Relaxed structures from a DFT study of a Si vacancy near the interface of SiO2 on Si0.75Ge0.25(001) strained to Si

They can include metastable forms and reference structures, such as a clean host or a free molecule. Learned potentials proposed many of the starting structures, and made any amorphous part.

A periodic cell (Ge20H6O69Si112, charge +1, net moment 1 μB), relaxed in r2SCAN:
207
Lattice="10.8886 0 0 0 10.8886 0 0.5327 0.1803 30.2467" pbc="T T T"
O 2.824 8.147 0.202
O 8.363 2.664 0.255
H 2.79 1.365 0.644
Si 7.211 1.571 0.705
Si 4.288 4.175 0.651
Si 1.606 7.181 0.748
Si 7.582 7.335 0.701
Si 9.554 3.67 0.793
Si 9.199 9.144 0.778
Si 3.958 9.212 0.774
Si 1.498 0.824 1.115
Si 2.774 5.453 1.938
Si 8.415 5.453 1.919
Si 5.699 8.094 1.91
Si 5.596 2.726 1.988
Si 0.175 2.489 2.142
Si 8.222 10.855 2.061
Si 0.073 8.429 2.228
Si 2.807 10.324 2.585
Si 4.262 6.775 3.243
Si 4.217 1.276 3.327
Si 1.521 4.012 3.337
Si 6.997 4.094 3.294
Si 9.625 1.222 3.438
Si 9.711 6.785 3.367
Si 6.874 9.496 3.401
Si 3.008 8.443 4.418
Ge 0.11 10.483 4.49
Si 2.895 2.663 4.698
Si 8.355 2.745 4.722
Ge 0.183 5.414 4.742
Ge 5.554 5.379 4.711
Si 8.279 8.108 4.715
Ge 5.601 10.908 4.807
Ge 1.609 6.975 5.934
Ge 1.482 1.182 5.953
Si 4.198 4.028 6.115
Si 9.703 4.04 6.13
Ge 6.939 6.759 6.13
Si 9.624 9.419 6.121
Si 4.238 9.502 6.123
Ge 7.004 1.423 6.154
Si 0.155 2.617 7.439
Si 2.888 5.496 7.417
Si 5.576 2.736 7.525
Si 8.336 5.382 7.504
Si 0.156 8.134 7.467
Si 5.572 8.142 7.513
Si 2.857 10.832 7.478
Si 8.347 10.87 7.5
Si 4.193 1.357 8.815
Si 1.539 4.044 8.752
Si 9.693 6.764 8.824
Si 1.501 9.483 8.847
Si 6.955 9.508 8.838
Si 9.676 1.341 8.878
Si 6.974 4.054 8.88
Si 4.213 6.801 8.875
Si 2.902 2.743 10.203
Ge 11.034 5.349 10.203
Si 8.335 8.139 10.18
Ge 5.542 10.877 10.223
Si 8.324 2.709 10.269
Ge 5.592 5.417 10.266
Si 2.862 8.167 10.253
Ge 11.03 10.836 10.269
Ge 1.56 1.371 11.631
Ge 1.525 6.748 11.635
Si 4.183 9.541 11.648
Si 9.621 9.453 11.614
Ge 6.899 1.385 11.668
Si 4.232 4.048 11.658
Si 9.679 4.042 11.665
Ge 7 6.821 11.658
Si 11.062 2.701 13.023
Si 2.929 5.407 13.05
Si 10.956 8.077 12.983
Si 5.575 8.217 12.978
Si 8.238 10.796 12.963
Si 5.547 2.761 13.137
Si 8.357 5.417 13.065
Si 2.881 10.897 13.101
Si 9.619 1.273 14.216
Si 1.44 9.42 14.286
Si 1.571 4.038 14.393
Si 4.281 6.87 14.355
Si 6.892 9.51 14.416
Si 4.195 1.404 14.546
Si 6.988 4.125 14.472
Si 9.658 6.787 14.479
Si 10.903 10.735 15.565
Si 8.388 2.639 15.67
Si 2.825 8.152 15.689
Ge 11.105 5.4 15.797
Ge 5.784 5.727 15.835
Si 8.272 8.195 15.8
Si 3.027 2.953 15.949
Ge 5.593 10.906 15.895
O 1.057 0.877 16.298
Si 10.076 3.615 16.959
Si 7.313 1.163 17.14
Si 4.219 4.588 17.081
Si 1.823 6.569 17.113
Si 3.972 9.606 17.094
Si 9.423 9.741 17.08
Si 0.794 1.994 17.448
O 2.308 2.606 17.439
Ge 6.942 7.174 17.516
O 3.039 5.599 17.632
O 8.382 10.9 17.626
H 3.026 10.542 17.763
O 5.039 3.981 18.348
H 9.617 3.999 18.304
O 6.832 2.027 18.436
O 1.109 7.206 18.426
O 10.007 8.962 18.397
Si 5.351 8.58 18.637
O 11.158 1.216 18.765
Si 6.341 3.414 19.117
O 7.562 4.489 19.168
O 9.598 6.426 19.205
Si 10.644 7.678 19.169
Si 8.021 6.038 19.419
O 5.951 9.878 19.469
O 4.776 7.551 19.785
Si 10.919 1.266 20.367
O 5.869 3.121 20.615
O 11.053 8.163 20.653
O 9.342 1.235 20.793
O 0.705 2.636 20.853
O 4.65 0.819 21.017
O 7.76 6.348 21.005
Si 5.651 10.444 20.97
O 0.7 10.801 20.971
O 3.28 3.019 21.242
Si 4.575 7.701 21.397
Si 4.728 2.372 21.476
O 1.593 5.005 21.608
Si 10.929 9.463 21.611
O 7.043 10.945 21.598
O 3.046 7.307 21.739
Si 1.794 3.387 21.774
O 4.946 9.232 21.792
Si 8.599 0.284 21.893
O 9.346 9.736 21.855
O 5.537 6.714 22.232
Si 2.32 6.106 22.547
Si 7.031 6.146 22.452
O 6.993 4.586 22.903
O 5.224 2.551 23.009
O 0.762 9.183 23.017
O 1.507 2.854 23.27
O 3.463 5.27 23.336
O 8.742 0.935 23.362
O 1.309 6.711 23.648
O 7.718 6.993 23.655
Si 6.205 3.527 23.856
H 1.938 3.259 24.029
Si 0.654 8.085 24.193
O 10.016 7.79 24.564
O 7.212 2.594 24.708
Si 8.081 1.23 24.801
O 5.318 4.382 24.913
Si 3.898 5.142 24.875
Si 8.574 7.266 25.006
O 7.152 10.85 25.245
O 2.714 4.251 25.539
O 1.398 8.638 25.498
O 3.998 6.594 25.557
O 8.72 5.869 25.835
O 9.284 1.462 25.864
O 5.41 8.809 25.895
O 7.933 8.416 25.972
H 2.877 10.628 26.027
Si 6.814 9.576 26.194
O 0.656 2.873 26.391
Si 4.51 7.676 26.641
Si 2.175 9.489 26.627
Si 1.95 3.716 26.851
Si 10.124 2.306 26.951
O 9.278 3.645 27.327
Si 8.914 5.228 27.31
O 3.251 8.454 27.301
O 2.95 2.708 27.619
O 5.208 4.157 27.7
O 1.127 10.042 27.73
O 6.688 10.166 27.714
O 1.611 5.004 27.783
O 5.347 6.851 27.769
O 5.16 1.478 28.125
O 7.523 5.383 28.107
O 10.092 6.073 28.076
O 10.457 1.29 28.188
Si 4.391 2.886 28.312
Si 5.942 5.462 28.353
Si 6.011 0.27 28.797
Si 11.176 10.863 28.831
Si 0.552 5.604 28.85
H 7.789 7.338 29.515
O 10.089 9.851 29.497
O 7.206 0.983 29.621
O 1.237 6.8 29.723
O 11.01 4.371 29.805
O 5.02 10.319 29.781
O 4.119 3.296 29.859
O 1.272 0.401 30.047
O 5.694 5.4 29.967

A periodic cell (Ge20H6O69Si112, charge +3, net moment 1 μB), relaxed in r2SCAN:
207
Lattice="10.8886 0 0 0 10.8886 0 0.5327 0.1803 30.2467" pbc="T T T"
O 2.823 8.126 0.167
O 8.33 2.65 0.252
H 2.751 1.207 0.522
Si 4.294 4.108 0.626
Si 1.641 7.058 0.588
Si 9.124 9.082 0.644
Si 7.218 1.52 0.706
Si 9.514 3.684 0.74
Si 7.454 7.328 0.654
Si 3.869 9.221 0.797
Si 1.425 0.822 1.042
Si 2.81 5.429 1.905
Si 8.338 5.452 1.884
Si 10.905 8.185 1.893
Si 5.558 2.641 1.991
Si 5.649 8.144 1.96
Si 0.182 2.543 2.097
Si 8.297 10.816 2.052
Si 2.515 10.292 2.727
Si 4.24 6.779 3.245
Si 1.536 4.036 3.321
Si 6.96 4.063 3.269
Si 9.687 6.776 3.311
Si 4.116 1.239 3.351
Si 9.686 1.246 3.406
Si 6.894 9.533 3.401
Si 2.968 8.379 4.49
Si 2.931 2.746 4.726
Si 8.364 2.753 4.7
Ge 0.176 5.435 4.709
Ge 5.598 5.426 4.707
Si 8.346 8.17 4.692
Ge 0.3 10.798 4.668
Ge 5.585 0.034 4.8
Ge 1.587 6.956 5.966
Ge 1.566 1.382 6.119
Ge 7.009 1.437 6.135
Si 4.248 4.093 6.127
Si 9.701 4.074 6.111
Ge 6.99 6.828 6.112
Si 4.227 9.531 6.127
Si 9.736 9.481 6.075
Si 2.912 5.524 7.439
Si 0.15 2.733 7.51
Si 5.61 2.768 7.528
Si 8.353 5.425 7.494
Si 0.183 8.172 7.483
Si 5.592 8.182 7.502
Si 2.899 10.886 7.523
Si 8.393 10.899 7.469
Si 4.237 1.404 8.842
Si 1.56 4.116 8.799
Si 9.704 6.807 8.823
Si 6.986 9.55 8.819
Si 9.684 1.383 8.881
Si 6.998 4.096 8.878
Si 4.236 6.848 8.876
Si 1.525 9.528 8.859
Si 2.921 2.782 10.219
Ge 11.052 5.416 10.23
Si 8.346 8.176 10.178
Ge 5.588 10.916 10.23
Si 8.341 2.747 10.276
Ge 5.608 5.452 10.259
Si 2.888 8.212 10.258
Ge 11.041 10.876 10.271
Ge 1.572 1.409 11.632
Ge 1.543 6.809 11.645
Si 9.63 9.494 11.61
Si 4.207 9.587 11.646
Ge 6.922 1.431 11.68
Si 4.25 4.094 11.66
Si 9.697 4.084 11.666
Ge 7.011 6.856 11.652
Si 11.082 2.737 13.031
Si 2.943 5.451 13.047
Si 10.963 8.123 12.984
Si 5.592 8.252 12.973
Si 8.257 10.833 12.968
Si 5.559 2.801 13.137
Si 8.367 5.449 13.061
Si 2.894 10.936 13.099
Si 9.618 1.327 14.221
Si 1.448 9.46 14.28
Si 1.58 4.098 14.393
Si 4.282 6.918 14.354
Si 6.893 9.553 14.413
Si 4.213 1.443 14.541
Si 7.006 4.154 14.472
Si 9.669 6.815 14.474
Si 10.897 10.765 15.549
Si 8.399 2.679 15.689
Si 2.826 8.194 15.689
Ge 11.107 5.433 15.808
Ge 5.815 5.781 15.806
Si 8.241 8.188 15.775
Si 3.03 2.984 15.937
Ge 5.592 10.935 15.899
O 1.042 0.889 16.31
Si 10.093 3.648 16.978
Si 7.306 1.198 17.142
Si 4.228 4.64 17.11
Si 1.82 6.615 17.116
Si 3.961 9.65 17.091
Si 9.396 9.753 17.1
O 2.325 2.629 17.424
Si 0.803 2.014 17.464
O 3.045 5.645 17.624
Ge 6.939 7.205 17.569
O 8.369 10.922 17.615
H 3.021 10.593 17.755
O 5.062 4.032 18.346
H 9.638 4.038 18.321
O 6.827 2.058 18.432
O 1.113 7.25 18.425
O 10.002 8.982 18.394
Si 5.317 8.623 18.653
O 11.146 1.226 18.761
Si 6.351 3.44 19.135
O 7.575 4.512 19.168
O 9.605 6.457 19.201
Si 10.652 7.708 19.188
Si 8.042 6.05 19.452
O 5.913 9.924 19.458
O 4.743 7.578 19.773
Si 10.909 1.297 20.373
O 5.865 3.138 20.617
O 11.066 8.202 20.657
O 9.334 1.268 20.803
O 0.695 2.686 20.8
O 4.626 0.847 21.025
O 7.771 6.368 21.019
Si 5.627 10.474 20.976
O 0.698 10.84 20.98
O 3.271 3.064 21.194
Si 4.554 7.718 21.397
Si 4.703 2.404 21.474
O 1.579 5.04 21.588
Si 10.928 9.501 21.624
O 7.031 10.967 21.565
Si 1.783 3.421 21.738
O 3.026 7.336 21.741
O 4.939 9.247 21.785
O 9.339 9.756 21.832
Si 8.583 0.298 21.888
O 5.52 6.711 22.196
Si 2.295 6.132 22.546
Si 7.014 6.162 22.459
O 6.995 4.6 22.9
O 5.184 2.598 23.006
O 0.75 9.217 23.031
O 1.498 2.852 23.216
O 3.437 5.298 23.335
O 8.687 0.913 23.371
O 1.271 6.731 23.636
O 7.676 7.037 23.649
Si 6.191 3.55 23.853
H 1.968 3.205 23.979
Si 0.628 8.104 24.195
O 9.984 7.828 24.557
O 7.168 2.587 24.703
Si 8.005 1.204 24.801
O 5.325 4.432 24.904
Si 3.869 5.119 24.87
Si 8.545 7.294 24.995
O 7.056 10.841 25.259
O 2.734 4.123 25.475
O 1.378 8.631 25.508
O 3.895 6.541 25.62
O 8.689 5.878 25.792
O 9.203 1.407 25.871
O 5.368 8.745 25.891
O 7.901 8.425 25.982
H 2.867 10.62 26.039
Si 6.748 9.55 26.197
O 0.643 2.733 26.283
Si 2.158 9.482 26.631
Si 4.458 7.637 26.662
Si 1.919 3.594 26.756
Si 10.094 2.272 26.889
Si 8.888 5.217 27.25
O 9.31 3.65 27.251
O 3.223 8.449 27.33
O 2.904 2.634 27.607
O 1.514 4.89 27.638
O 5.145 4.124 27.687
O 1.106 10.043 27.733
O 6.599 10.115 27.734
O 5.303 6.814 27.792
O 10.051 6.07 28.04
O 7.492 5.327 28.051
O 10.412 1.301 28.168
O 5.143 1.463 28.154
Si 4.336 2.852 28.302
Si 5.916 5.413 28.324
Si 0.528 5.537 28.729
Si 5.972 0.243 28.817
Si 11.087 10.848 28.78
O 9.954 9.837 29.379
O 1.354 6.692 29.528
H 7.623 7.304 29.484
O 7.193 0.912 29.648
O 10.972 4.364 29.756
O 4.053 3.268 29.854
O 4.965 10.349 29.851
O 5.715 5.319 29.952
O 1.102 0.35 30.081

A periodic cell (Ge20H6O69Si112, charge +4), relaxed in r2SCAN:
207
Lattice="10.8886 0 0 0 10.8886 0 0.5327 0.1803 30.2467" pbc="T T T"
O 2.844 8.135 0.17
O 8.346 2.644 0.253
H 2.72 1.188 0.452
Si 4.314 4.093 0.613
Si 1.703 7.034 0.566
Si 7.434 7.291 0.642
Si 9.072 9.077 0.584
Si 7.237 1.508 0.694
Si 9.533 3.67 0.743
Si 3.901 9.228 0.797
Si 1.417 0.802 1.022
Si 10.793 8.053 1.763
Si 2.836 5.408 1.904
Si 8.343 5.432 1.884
Si 5.574 2.625 1.982
Si 5.658 8.135 1.96
Si 0.198 2.526 2.098
Si 8.305 10.803 2.057
Si 2.586 10.298 2.689
Si 1.545 4.025 3.319
Si 6.965 4.044 3.276
Si 4.255 6.766 3.25
Si 9.669 6.756 3.348
Si 4.132 1.239 3.366
Si 9.702 1.232 3.409
Si 6.902 9.517 3.404
Si 2.975 8.367 4.489
Si 2.936 2.74 4.726
Si 8.373 2.74 4.706
Ge 0.193 5.421 4.711
Ge 5.607 5.411 4.714
Si 8.34 8.173 4.709
Ge 0.279 10.806 4.722
Ge 5.597 10.91 4.801
Ge 1.596 6.946 5.976
Ge 1.582 1.379 6.134
Ge 7.02 1.426 6.143
Si 4.259 4.078 6.135
Si 9.71 4.064 6.114
Ge 6.995 6.811 6.122
Si 4.234 9.522 6.128
Si 9.735 9.467 6.105
Si 2.923 5.508 7.442
Si 0.155 2.727 7.517
Si 5.622 2.753 7.533
Si 8.364 5.412 7.499
Si 0.195 8.154 7.494
Si 5.599 8.171 7.502
Si 2.913 10.874 7.53
Si 8.395 10.891 7.484
Si 1.564 4.109 8.806
Si 9.707 6.798 8.834
Si 6.984 9.541 8.828
Si 4.243 1.398 8.853
Si 9.688 1.379 8.889
Si 7.005 4.088 8.884
Si 4.242 6.841 8.877
Si 1.53 9.523 8.864
Si 2.929 2.774 10.221
Ge 11.058 5.402 10.234
Si 8.352 8.169 10.179
Ge 5.598 10.906 10.238
Si 8.351 2.738 10.286
Ge 5.616 5.444 10.26
Si 2.896 8.202 10.255
Ge 11.049 10.867 10.273
Ge 1.566 1.413 11.632
Ge 1.538 6.812 11.642
Si 9.624 9.498 11.611
Si 4.203 9.583 11.649
Ge 6.917 1.437 11.687
Si 4.249 4.097 11.661
Si 9.695 4.085 11.676
Ge 7.011 6.854 11.653
Si 11.09 2.732 13.041
Si 2.94 5.455 13.04
Si 10.96 8.121 12.977
Si 5.596 8.247 12.973
Si 8.257 10.832 12.974
Si 5.557 2.804 13.139
Si 8.368 5.447 13.068
Si 2.894 10.932 13.092
Si 9.591 1.356 14.224
Si 1.427 9.476 14.272
Si 1.566 4.124 14.394
Si 4.265 6.931 14.353
Si 6.879 9.561 14.418
Si 4.197 1.455 14.538
Si 6.991 4.167 14.477
Si 9.661 6.827 14.474
Si 10.879 10.778 15.545
Si 8.386 2.697 15.703
Si 2.812 8.212 15.686
Ge 11.092 5.443 15.814
Ge 5.806 5.801 15.802
Si 8.227 8.19 15.771
Si 3.018 2.993 15.932
Ge 5.574 10.943 15.897
O 1.029 0.896 16.303
Si 10.088 3.656 16.99
Si 7.283 1.21 17.146
Si 4.212 4.657 17.118
Si 1.804 6.634 17.116
Si 3.945 9.662 17.095
Si 9.374 9.764 17.112
O 2.321 2.634 17.417
Si 0.799 2.017 17.468
O 3.028 5.661 17.618
Ge 6.929 7.217 17.577
O 8.344 10.93 17.612
H 3.003 10.605 17.755
O 5.05 4.049 18.346
H 9.64 4.046 18.336
O 6.804 2.07 18.432
O 1.1 7.273 18.422
O 9.99 9 18.399
Si 5.304 8.636 18.66
O 11.139 1.222 18.756
Si 6.337 3.454 19.14
O 7.564 4.524 19.156
O 9.596 6.473 19.194
Si 10.643 7.725 19.194
Si 8.038 6.056 19.458
O 5.902 9.939 19.454
O 4.741 7.584 19.775
Si 10.906 1.305 20.373
O 5.853 3.157 20.62
O 11.06 8.214 20.66
O 9.332 1.275 20.799
O 0.693 2.698 20.782
O 4.625 0.859 21.024
O 7.768 6.372 21.02
Si 5.624 10.486 20.978
O 0.699 10.85 20.981
O 3.264 3.071 21.201
Si 4.552 7.726 21.402
Si 4.696 2.414 21.48
O 1.575 5.051 21.583
Si 10.93 9.513 21.63
O 7.032 10.973 21.56
Si 1.772 3.431 21.734
O 3.025 7.343 21.74
O 4.938 9.256 21.782
O 9.341 9.768 21.839
Si 8.582 0.308 21.888
O 5.522 6.721 22.2
Si 2.293 6.138 22.543
Si 7.013 6.166 22.463
O 6.994 4.603 22.9
O 5.183 2.603 23.01
O 0.758 9.226 23.033
O 1.472 2.863 23.208
O 3.437 5.302 23.33
O 8.684 0.927 23.369
O 1.274 6.737 23.637
O 7.684 7.037 23.649
Si 6.191 3.555 23.856
H 1.948 3.205 23.972
Si 0.635 8.112 24.194
O 9.99 7.841 24.556
O 7.165 2.593 24.712
Si 8.004 1.211 24.8
O 5.326 4.441 24.905
Si 3.87 5.126 24.863
Si 8.555 7.298 24.991
O 7.062 10.843 25.258
O 2.738 4.13 25.472
O 1.385 8.637 25.51
O 3.894 6.546 25.618
O 8.709 5.883 25.791
O 9.204 1.413 25.872
O 5.37 8.748 25.891
O 7.905 8.421 25.983
H 2.869 10.629 26.053
Si 6.755 9.549 26.19
O 0.65 2.738 26.28
Si 2.164 9.483 26.634
Si 4.46 7.639 26.659
Si 1.929 3.594 26.75
Si 10.1 2.277 26.881
Si 8.898 5.221 27.246
O 9.322 3.655 27.258
O 3.228 8.45 27.336
O 2.913 2.632 27.602
O 1.528 4.886 27.647
O 5.156 4.12 27.684
O 1.11 10.034 27.746
O 6.614 10.106 27.733
O 5.303 6.813 27.793
O 7.501 5.333 28.047
O 5.158 1.459 28.145
O 10.058 6.07 28.053
O 10.422 1.31 28.166
Si 4.348 2.846 28.289
Si 5.923 5.413 28.313
Si 0.536 5.531 28.727
Si 5.99 0.242 28.804
Si 11.072 10.844 28.766
O 9.907 9.842 29.335
O 1.358 6.696 29.538
H 7.617 7.273 29.469
O 7.215 0.909 29.636
O 4.071 3.254 29.849
O 10.994 4.369 29.773
O 5.729 5.314 29.947
O 4.992 10.357 29.856
O 1.045 0.305 30.111

A periodic cell (Ge20H6O69Si112), relaxed in r2SCAN:
207
Lattice="10.8886 0 0 0 10.8886 0 0.5327 0.1803 30.2467" pbc="T T T"
O 2.799 8.156 0.154
O 8.383 2.652 0.259
Si 4.131 8.986 0.489
H 2.817 0.69 0.618
Si 1.599 7.043 0.616
Si 4.324 4.082 0.677
Si 7.513 7.329 0.717
Si 9.151 9.11 0.713
Si 7.231 1.57 0.76
Si 9.593 3.639 0.789
Si 1.479 0.57 1.235
Si 2.794 5.418 1.887
Si 8.406 5.446 1.931
Si 5.675 8.124 2.037
Si 0.067 8.206 1.957
Si 0.277 2.48 2.136
Si 5.612 2.714 2.059
Si 8.301 10.857 2.069
Si 1.448 9.782 3.052
Si 4.043 1.299 3.181
Si 6.969 4.152 3.312
Si 4.162 6.802 3.274
Si 1.525 4.059 3.358
Si 9.691 6.801 3.352
Si 6.871 9.616 3.432
Si 9.636 1.332 3.466
Si 2.856 8.365 4.499
Ge 5.463 0.131 4.72
Si 2.964 2.76 4.682
Si 8.312 2.812 4.718
Ge 0.151 5.439 4.742
Ge 5.548 5.469 4.712
Si 8.307 8.203 4.692
Ge 0.144 10.856 4.768
Ge 1.558 6.949 6.018
Ge 1.537 1.439 6.095
Ge 6.944 1.447 6.116
Si 4.2 4.119 6.137
Si 9.66 4.096 6.146
Ge 6.944 6.87 6.119
Si 9.637 9.518 6.14
Si 4.163 9.572 6.079
Si 8.313 0.047 7.491
Si 0.136 2.76 7.511
Si 5.575 2.8 7.513
Si 2.883 5.54 7.467
Si 8.308 5.465 7.496
Si 0.135 8.198 7.485
Si 5.535 8.241 7.475
Si 2.849 10.92 7.491
Si 4.198 1.427 8.827
Si 1.523 4.138 8.822
Si 9.666 6.835 8.838
Si 6.925 9.583 8.836
Si 9.651 1.411 8.881
Si 6.96 4.121 8.878
Si 4.209 6.886 8.876
Si 1.49 9.559 8.854
Ge 5.535 0.064 10.228
Si 2.892 2.801 10.213
Ge 11.015 5.446 10.231
Si 2.858 8.249 10.249
Si 8.303 8.21 10.172
Si 8.313 2.784 10.266
Ge 5.577 5.484 10.255
Ge 11.006 10.902 10.263
Ge 1.547 1.425 11.634
Ge 1.521 6.833 11.644
Si 9.603 9.514 11.611
Ge 6.899 1.454 11.673
Si 4.223 4.112 11.66
Si 9.67 4.106 11.672
Ge 6.987 6.878 11.657
Si 4.178 9.614 11.652
Si 11.053 2.761 13.017
Si 2.919 5.473 13.043
Si 10.943 8.146 12.979
Si 5.567 8.278 12.967
Si 8.233 10.862 12.959
Si 5.54 2.823 13.132
Si 8.344 5.476 13.062
Si 2.869 10.957 13.099
Si 9.62 1.328 14.22
Si 4.28 6.928 14.346
Si 1.43 9.478 14.283
Si 1.566 4.095 14.386
Si 6.889 9.566 14.406
Si 4.189 1.462 14.541
Si 6.985 4.177 14.47
Si 9.654 6.84 14.474
Si 10.903 10.789 15.562
Si 8.383 2.691 15.668
Si 2.816 8.204 15.674
Ge 11.098 5.448 15.792
Ge 5.777 5.776 15.821
Si 8.274 8.253 15.787
Si 3.027 3.01 15.935
Ge 5.587 10.956 15.883
O 1.071 0.92 16.295
Si 10.08 3.655 16.958
Si 7.308 1.205 17.124
Si 4.215 4.64 17.067
Si 1.823 6.617 17.094
Si 3.968 9.65 17.083
Si 9.423 9.793 17.073
Si 0.806 2.039 17.438
O 2.314 2.661 17.435
Ge 6.942 7.218 17.491
O 3.037 5.652 17.628
O 8.378 10.949 17.628
H 3.036 10.578 17.782
O 5.026 4.029 18.343
H 9.639 4.03 18.313
O 6.815 2.06 18.426
O 1.113 7.26 18.412
O 10.001 9.012 18.4
Si 5.349 8.607 18.611
O 11.195 1.244 18.761
Si 6.331 3.452 19.094
O 7.558 4.521 19.147
Si 10.644 7.719 19.149
O 9.602 6.464 19.18
Si 8.021 6.074 19.377
O 5.949 9.897 19.46
O 4.771 7.576 19.765
Si 10.926 1.282 20.352
O 5.865 3.149 20.597
O 11.063 8.183 20.642
O 9.341 1.234 20.746
O 0.685 2.658 20.866
O 4.653 0.835 21.015
O 7.771 6.369 20.973
Si 5.65 10.457 20.957
O 0.704 10.823 20.98
O 3.276 3.033 21.215
Si 4.584 7.711 21.374
Si 4.727 2.394 21.453
O 1.595 5.014 21.643
Si 10.935 9.475 21.605
O 7.043 10.955 21.586
O 3.062 7.305 21.738
Si 1.796 3.391 21.772
O 4.95 9.242 21.785
O 9.349 9.741 21.838
Si 8.605 0.29 21.852
O 5.545 6.715 22.201
Si 7.042 6.151 22.41
Si 2.349 6.111 22.564
O 7.015 4.589 22.869
O 5.215 2.582 22.99
O 0.761 9.188 23.017
O 8.768 0.957 23.313
O 1.54 2.832 23.263
O 3.491 5.268 23.346
O 7.728 6.998 23.613
O 1.372 6.735 23.684
Si 6.227 3.535 23.826
H 2.018 3.205 24.011
Si 0.672 8.096 24.202
O 10.039 7.746 24.542
Si 8.074 1.203 24.743
O 7.22 2.577 24.668
O 5.374 4.4 24.903
Si 3.926 5.104 24.883
Si 8.585 7.242 24.965
O 7.129 10.808 25.119
O 2.785 4.128 25.507
O 1.369 8.68 25.522
O 3.99 6.547 25.595
O 9.252 1.388 25.839
O 8.693 5.84 25.788
O 7.955 8.405 25.919
O 5.427 8.784 25.936
Si 6.844 9.567 26.131
H 2.88 10.626 26.087
O 0.68 2.724 26.294
Si 4.514 7.644 26.661
Si 2.169 9.485 26.673
Si 1.954 3.586 26.783
Si 10.13 2.239 26.893
O 9.319 3.609 27.233
Si 8.898 5.179 27.254
O 3.25 8.426 27.305
O 2.93 2.624 27.635
O 1.53 4.886 27.639
O 6.831 10.239 27.619
O 5.135 4.125 27.698
O 5.343 6.82 27.797
O 1.156 10.027 27.811
O 7.497 5.292 28.043
O 10.065 6.031 28.024
O 5.187 1.452 28.092
O 10.441 1.257 28.154
Si 4.368 2.83 28.335
Si 5.924 5.401 28.348
Si 6.104 0.277 28.722
Si 0.541 5.52 28.746
Si 11.11 10.833 28.86
O 9.96 9.815 29.407
O 1.36 6.694 29.504
H 7.637 7.316 29.551
O 5.108 10.151 29.561
O 7.191 0.968 29.673
O 10.998 4.345 29.76
O 4.131 3.18 29.897
O 5.69 5.322 29.953
O 1.062 0.367 30.17
